Relaxed structures: P21/c TaON(100) on P2/c ScTaO4(010)

1 cell of TaON(100) on 1 of ScTaO4(010), with [010] along [100]; the film is strained by −0.9% and −5.0% in the plane and +2.4% along its normal. The learned potential PET-MAD placed the film on the substrate, for up to three pairs of terminations. DFT then relaxed up to 6 Å on each side of the interface, with the rest of the substrate held and the rest of the film rigid, and the same atoms of each slab alone.

The interface (16 N, 48 O, 8 Sc and 24 Ta atoms), relaxed in r2SCAN+rVV10:
96
Lattice="4.8034 0 0 0.1299 5.1068 0 0 0 56" pbc="T T F"
O 3.561 0.28 7.152
O 1.292 2.287 7.152
Sc 4.893 3.837 7.761
Ta 2.425 1.281 8.239
O 3.543 2.829 8.772
O 1.44 4.843 8.776
O 3.469 0.292 9.925
O 1.389 2.269 9.923
Ta 2.499 3.831 10.384
Sc 0.033 1.276 11.143
O 3.742 3.024 11.54
O 1.253 4.637 11.541
O 3.681 0.482 12.817
O 1.187 2.072 12.817
Sc 0.097 3.83 13.173
Ta 2.434 1.277 13.997
O 3.522 2.881 14.406
O 1.476 4.779 14.406
O 3.458 0.328 15.603
O 1.411 2.226 15.603
Ta 2.499 3.83 16.012
Sc 0.032 1.277 16.836
O 3.746 3.035 17.192
O 1.252 4.625 17.192
O 3.681 0.482 18.493
O 1.187 2.072 18.493
Sc 0.097 3.83 18.848
Ta 2.434 1.277 19.673
O 3.522 2.881 20.081
O 1.476 4.779 20.081
O 3.458 0.328 21.279
O 1.411 2.226 21.279
Ta 2.499 3.83 21.687
Sc 0.032 1.277 22.512
O 3.746 3.035 22.867
O 1.252 4.625 22.867
O 3.656 0.461 24.094
O 1.195 2.078 24.136
Sc 4.887 3.836 24.539
Ta 2.431 1.253 25.297
O 3.582 2.781 25.783
O 1.451 4.799 25.8
O 3.59 0.153 26.742
O 1.376 2.282 26.843
Ta 2.543 3.795 27.352
Sc 0.048 1.178 27.986
O 3.445 2.709 28.614
O 1.869 5.007 28.607
O 0.814 2.204 29.587
O 4.532 4.957 29.632
Ta 4.13 3.036 30.61
Ta 1.195 0.446 30.653
N 2.717 1.766 31.346
N 2.701 4.311 31.398
N 0.249 1.707 31.997
N 0.355 4.232 31.953
Ta 3.634 0.451 32.701
Ta 1.743 2.998 32.714
O 2.351 1.362 33.87
O 3.05 3.922 33.872
O 4.723 0.421 34.466
O 0.632 2.98 34.469
Ta 1.234 1.322 35.621
Ta 4.135 3.877 35.632
N 2.615 0.126 36.402
N 2.703 2.676 36.376
N 0.363 5.066 36.945
N 0.278 2.517 36.969
Ta 3.649 1.315 37.715
Ta 1.746 3.872 37.726
O 2.376 2.232 38.888
O 3.053 4.787 38.884
O 4.754 1.218 39.469
O 0.625 3.773 39.464
Ta 1.254 2.135 40.626
Ta 4.156 4.689 40.637
N 2.636 0.939 41.407
N 2.724 3.488 41.381
N 0.254 0.771 41.951
N 0.299 3.33 41.975
Ta 3.67 2.127 42.721
Ta 1.767 4.684 42.732
O 2.969 0.485 43.863
O 2.365 3.037 43.868
O 4.765 2.062 44.491
O 0.646 4.619 44.48
Ta 1.222 3.018 45.648
Ta 4.09 0.463 45.661
N 2.628 1.77 46.3
N 2.755 4.321 46.289
N 0.239 1.703 47.051
N 0.336 4.255 47.068
Ta 1.765 0.476 47.673
Ta 3.553 3.018 47.674
O 2.657 1.73 48.829
O 2.726 4.284 48.859

The strained slab of P21/c TaON(100) alone (16 N, 16 O and 16 Ta atoms), relaxed in r2SCAN+rVV10:
48
Lattice="4.8034 0 0 0.1299 5.1068 0 0 0 33.6" pbc="T T F"
O 0.415 1.81 7.127
O 0.201 4.371 7.157
Ta 1.101 0.392 8.297
Ta 4.247 2.953 8.303
N 2.692 1.727 8.912
N 2.733 4.283 8.933
N 0.26 1.66 9.685
N 0.356 4.207 9.671
Ta 3.595 0.428 10.318
Ta 1.776 2.981 10.327
O 2.351 1.354 11.491
O 3.043 3.913 11.483
O 4.705 0.415 12.101
O 0.64 2.972 12.097
Ta 1.232 1.311 13.245
Ta 4.134 3.866 13.256
N 2.614 0.115 14.026
N 2.702 2.665 14
N 0.277 2.506 14.593
N 0.362 5.055 14.57
Ta 3.647 1.304 15.339
Ta 1.745 3.861 15.35
O 2.374 2.221 16.512
O 3.052 4.776 16.508
O 4.752 1.207 17.093
O 0.623 3.762 17.088
Ta 1.253 2.124 18.25
Ta 4.154 4.678 18.262
N 2.634 0.928 19.031
N 2.723 3.477 19.006
N 0.252 0.76 19.575
N 0.297 3.319 19.599
Ta 3.668 2.116 20.345
Ta 1.766 4.673 20.356
O 2.968 0.474 21.487
O 2.364 3.026 21.492
O 4.763 2.051 22.115
O 0.644 4.608 22.104
Ta 4.089 0.452 23.285
Ta 1.22 3.007 23.272
N 2.626 1.759 23.924
N 2.753 4.31 23.913
N 0.238 1.692 24.675
N 0.335 4.244 24.692
Ta 1.763 0.465 25.297
Ta 3.551 3.007 25.298
O 2.655 1.719 26.453
O 2.724 4.273 26.483
